Relaxed surfaces of Ta5Se2 (I4/mmm)

Miller indices refer to the conventional cell with roughly a = 3.4 Å, c = 23.6 Å. A slab's termination, or an adsorbate's site, needn't be the most stable one. Unless it was free, the lattice is the bulk crystal's, which may come from another functional.

A (001) slab (2 Se and 5 Ta atoms), relaxed in RPBE:
7
Lattice="3.3532 0 0 0 3.3532 0 0 0 23.8922" pbc="T T F"
Se 0 0 7.367
Ta 1.677 1.677 8.661
Ta 0 0 10.308
Ta 1.677 1.677 11.946
Ta 0 0 13.584
Ta 1.677 1.677 15.231
Se 0 0 16.525

A (001) slab with H added as an adsorbate (1 H, 8 Se and 20 Ta atoms), relaxed in RPBE with the first 16 atoms held:
29
Lattice="6.7065 0 0 0 6.7065 0 0 0 23.8922" pbc="T T F"
Se 0 0 6.117
Se 3.353 0 6.117
Se 0 3.353 6.117
Se 3.353 3.353 6.117
Ta 1.677 1.677 7.411
Ta 5.03 1.677 7.411
Ta 1.677 5.03 7.411
Ta 5.03 5.03 7.411
Ta 0 0 9.058
Ta 3.353 0 9.058
Ta 0 3.353 9.058
Ta 3.353 3.353 9.058
Ta 1.677 1.677 10.696
Ta 5.03 1.677 10.696
Ta 1.677 5.03 10.696
Ta 5.03 5.03 10.696
Ta 0.006 0.006 12.329
Ta 3.347 0.006 12.329
Ta 0.006 3.347 12.329
Ta 3.347 3.347 12.329
Ta 5.03 5.03 13.93
Ta 5.03 1.677 14.001
Ta 1.677 5.03 14.001
Ta 1.677 1.677 14.187
Se 3.386 3.386 15.265
Se 6.674 3.386 15.265
Se 3.386 6.674 15.265
Se 6.674 6.674 15.265
H 1.677 1.677 15.994

A (001) slab with H added as an adsorbate (1 H, 8 Se and 20 Ta atoms), relaxed in RPBE with the first 16 atoms held:
29
Lattice="6.7065 0 0 0 6.7065 0 0 0 23.8922" pbc="T T F"
Se 0 0 6.117
Se 3.353 0 6.117
Se 0 3.353 6.117
Se 3.353 3.353 6.117
Ta 1.677 1.677 7.411
Ta 5.03 1.677 7.411
Ta 1.677 5.03 7.411
Ta 5.03 5.03 7.411
Ta 0 0 9.058
Ta 3.353 0 9.058
Ta 0 3.353 9.058
Ta 3.353 3.353 9.058
Ta 1.677 1.677 10.696
Ta 5.03 1.677 10.696
Ta 1.677 5.03 10.696
Ta 5.03 5.03 10.696
Ta 0 3.421 12.327
Ta 0 6.639 12.327
Ta 3.353 0.001 12.353
Ta 3.353 3.352 12.353
H 0 1.677 13.053
Ta 1.704 1.677 14.023
Ta 5.002 1.677 14.023
Ta 1.686 5.03 14.008
Ta 5.021 5.03 14.008
Se 0 3.367 15.314
Se 3.353 3.356 15.313
Se 0 6.692 15.314
Se 3.353 6.703 15.313

A (001) slab with S added as an adsorbate (1 S, 8 Se and 20 Ta atoms), relaxed in RPBE with the first 16 atoms held:
29
Lattice="6.7065 0 0 0 6.7065 0 0 0 23.8922" pbc="T T F"
Se 0 0 6.117
Se 3.353 0 6.117
Se 0 3.353 6.117
Se 3.353 3.353 6.117
Ta 1.677 1.677 7.411
Ta 5.03 1.677 7.411
Ta 1.677 5.03 7.411
Ta 5.03 5.03 7.411
Ta 0 0 9.058
Ta 3.353 0 9.058
Ta 0 3.353 9.058
Ta 3.353 3.353 9.058
Ta 1.677 1.677 10.696
Ta 5.03 1.677 10.696
Ta 1.677 5.03 10.696
Ta 5.03 5.03 10.696
Ta 0.013 0.013 12.333
Ta 3.342 0.012 12.331
Ta 0.012 3.342 12.331
Ta 3.342 3.342 12.33
Ta 5.032 5.032 13.888
Ta 5.032 1.68 14.025
Ta 1.68 5.032 14.025
Ta 1.678 1.678 14.228
Se 3.384 3.384 15.291
Se 6.68 3.385 15.287
Se 3.385 6.68 15.287
Se 6.68 6.68 15.289
S 1.679 1.679 16.893

A (001) slab with N added as an adsorbate (1 N, 8 Se and 20 Ta atoms), relaxed in RPBE with the first 16 atoms held:
29
Lattice="6.7065 0 0 0 6.7065 0 0 0 23.8922" pbc="T T F"
Se 0 0 6.117
Se 3.353 0 6.117
Se 0 3.353 6.117
Se 3.353 3.353 6.117
Ta 1.677 1.677 7.411
Ta 5.03 1.677 7.411
Ta 1.677 5.03 7.411
Ta 5.03 5.03 7.411
Ta 0 0 9.058
Ta 3.353 0 9.058
Ta 0 3.353 9.058
Ta 3.353 3.353 9.058
Ta 1.677 1.677 10.696
Ta 5.03 1.677 10.696
Ta 1.677 5.03 10.696
Ta 5.03 5.03 10.696
Ta 6.669 0 12.126
Ta 3.386 0 12.365
Ta 3.371 3.353 12.395
Ta 6.683 3.353 12.38
Ta 1.526 1.576 13.961
Ta 1.526 5.13 13.961
N 0.111 0 14.25
Ta 5.154 1.508 14.249
Ta 5.154 5.198 14.249
Se 3.374 3.353 15.195
Se 3.139 0 15.269
Se 0.039 3.353 15.373
Se 5.332 0 16.681

A (001) slab (8 Se and 20 Ta atoms), relaxed in RPBE with the first 16 atoms held:
28
Lattice="6.7065 0 0 0 6.7065 0 0 0 23.8922" pbc="T T F"
Se 0 0 6.117
Se 3.353 0 6.117
Se 0 3.353 6.117
Se 3.353 3.353 6.117
Ta 1.677 1.677 7.411
Ta 5.03 1.677 7.411
Ta 1.677 5.03 7.411
Ta 5.03 5.03 7.411
Ta 0 0 9.058
Ta 3.353 0 9.058
Ta 0 3.353 9.058
Ta 3.353 3.353 9.058
Ta 1.677 1.677 10.696
Ta 5.03 1.677 10.696
Ta 1.677 5.03 10.696
Ta 5.03 5.03 10.696
Ta 0 0 12.329
Ta 3.353 0 12.33
Ta 0 3.353 12.33
Ta 3.353 3.353 12.33
Ta 1.675 1.676 13.981
Ta 5.029 1.677 13.981
Ta 1.675 5.03 13.981
Ta 5.029 5.03 13.981
Se 3.353 0 15.265
Se 6.706 0 15.265
Se 3.352 3.353 15.265
Se 6.706 3.353 15.265
